Relaxed crystal structures

BiGeTaO6 (P-421m), relaxed in r2SCAN+rVV10:
{"group": "P-42_1m", "cell": {"a": 4.748, "c": 9.75}, "sites": [["Bi", "2c", 0, 0.5, 0.0718], ["Ge", "2c", 0, 0.5, 0.7303], ["Ta", "2c", 0, 0.5, 0.4129], ["O", "4e", 0.1805, 0.6805, 0.8722], ["O", "4e", 0.1907, 0.6907, 0.5802], ["O", "4e", 0.2122, 0.7122, 0.2874]]}

BiGeTaO6 (P312), relaxed in r2SCAN+rVV10:
{"group": "P312", "cell": {"a": 5.148, "c": 4.94}, "sites": [["Bi", "1a", 0, 0, 0], ["Ge", "1d", "1/3", "2/3", 0.5], ["Ta", "1f", "2/3", "1/3", 0.5], ["O", "6l", 0.3672, -0.0125, 0.2847]]}

BiGeTaO6 (C2), relaxed in r2SCAN+rVV10:
{"group": "C2", "cell": {"a": 16.298, "b": 4.752, "c": 5.423, "beta": 90.75}, "sites": [["Bi", "2a", 0, 0.2443, 0], ["Bi", "2b", 0, 0.76, 0.5], ["Ta", "4c", 0.3289, 0.2239, 0.0838], ["Ge", "4c", 0.325, 0.7426, 0.5803], ["O", "4c", 0.4325, 0.4056, 0.1559], ["O", "4c", 0.4274, 0.5869, 0.6554], ["O", "4c", 0.3631, 0.0338, 0.8024], ["O", "4c", 0.3655, 0.9336, 0.3128], ["O", "4c", 0.2163, 0.0609, 0.1127], ["O", "4c", 0.2199, 0.9333, 0.5996]]}

BiGeTaO6 (Cc), relaxed in r2SCAN+rVV10:
{"group": "Cc", "cell": {"a": 5.013, "b": 17.231, "c": 5.534, "beta": 88.96}, "sites": [["Bi", "4a", 0.45, 0.0706, 0.71], ["Ge", "4a", -0.044, 0.0821, 0.2135], ["Ta", "4a", 0.2171, 0.2499, 0.4606], ["O", "4a", -0.04, 0.2837, 0.2032], ["O", "4a", -0.054, 0.2771, 0.693], ["O", "4a", 0.0902, 0.1369, 0.4497], ["O", "4a", 0.8378, 0.1387, -0.0265], ["O", "4a", 0.6914, 0.031, 0.3577], ["O", "4a", 0.2066, 0.0273, 0.062]]}

BiGeTaO6 (Pc), relaxed in r2SCAN+rVV10:
{"group": "Pc", "cell": {"a": 8.706, "b": 5.283, "c": 5.409, "beta": 94.33}, "sites": [["Bi", "2a", 0, 0.2088, 0.25], ["Ta", "2a", 0.3073, 0.7495, 0.2109], ["O", "2a", 0.074, 0.8415, 0.1435], ["O", "2a", 0.2433, 0.5452, 0.4834], ["O", "2a", 0.3186, 0.9449, 0.8971], ["O", "2a", 0.5247, 0.6782, 0.2436], ["Ge", "2a", 0.7212, 0.6833, 0.2653], ["O", "2a", 0.7896, 0.5531, 0.9907], ["O", "2a", 0.8185, 0.943, 0.3921]]}

BiGeTaO6 (P-1), relaxed in r2SCAN+rVV10:
{"group": "P-1", "cell": {"a": 8.504, "b": 4.745, "c": 5.437, "alpha": 88.77, "beta": 90.92, "gamma": 106.63}, "sites": [["Bi", "2i", 0.0177, 0.2522, 0.2429], ["Ta", "2i", 0.6571, 0.5604, 0.3285], ["Ge", "2i", 0.6502, 0.0755, 0.8423], ["O", "2i", 0.8647, 0.8436, 0.4031], ["O", "2i", 0.8539, 0.0192, 0.9097], ["O", "2i", 0.7304, 0.4086, 0.0534], ["O", "2i", 0.7281, 0.3166, 0.5761], ["O", "2i", 0.4346, 0.2694, 0.3501], ["O", "2i", 0.44, 0.151, 0.8586]]}

BiGeTaO6 (Cc), relaxed in r2SCAN+rVV10:
{"group": "Cc", "cell": {"a": 16.062, "b": 4.796, "c": 5.413, "beta": 89.94}, "sites": [["Bi", "4a", 0.008, 0.2541, 0.25], ["Ta", "4a", 0.3227, 0.25, 0.3135], ["Ge", "4a", 0.6664, 0.758, 0.6681], ["O", "4a", 0.4234, 0.4207, 0.4092], ["O", "4a", 0.5643, 0.6055, 0.6044], ["O", "4a", 0.3615, 0.0567, 0.0387], ["O", "4a", 0.6245, 0.9557, 0.9371], ["O", "4a", 0.2098, 0.0561, 0.3554], ["O", "4a", 0.7712, 0.9252, 0.6454]]}

BiGeTaO6 (P-1), relaxed in r2SCAN+rVV10:
{"group": "P-1", "cell": {"a": 4.978, "b": 5.431, "c": 8.91, "alpha": 86.7, "beta": 75.22, "gamma": 89.19}, "sites": [["Bi", "2i", 0.0646, 0.2613, 0.3538], ["Ge", "2i", 0.4263, 0.2425, 0.6613], ["Ta", "1a", 0, 0, 0], ["Ta", "1e", 0.5, 0.5, 0], ["O", "2i", 0.1624, 0.6908, 0.0492], ["O", "2i", 0.2244, 0.3964, 0.5495], ["O", "2i", 0.2265, 0.0033, 0.7763], ["O", "2i", 0.2669, 0.9066, 0.4372], ["O", "2i", 0.2798, 0.1942, 0.0654], ["O", "2i", 0.4964, 0.4768, 0.7743]]}
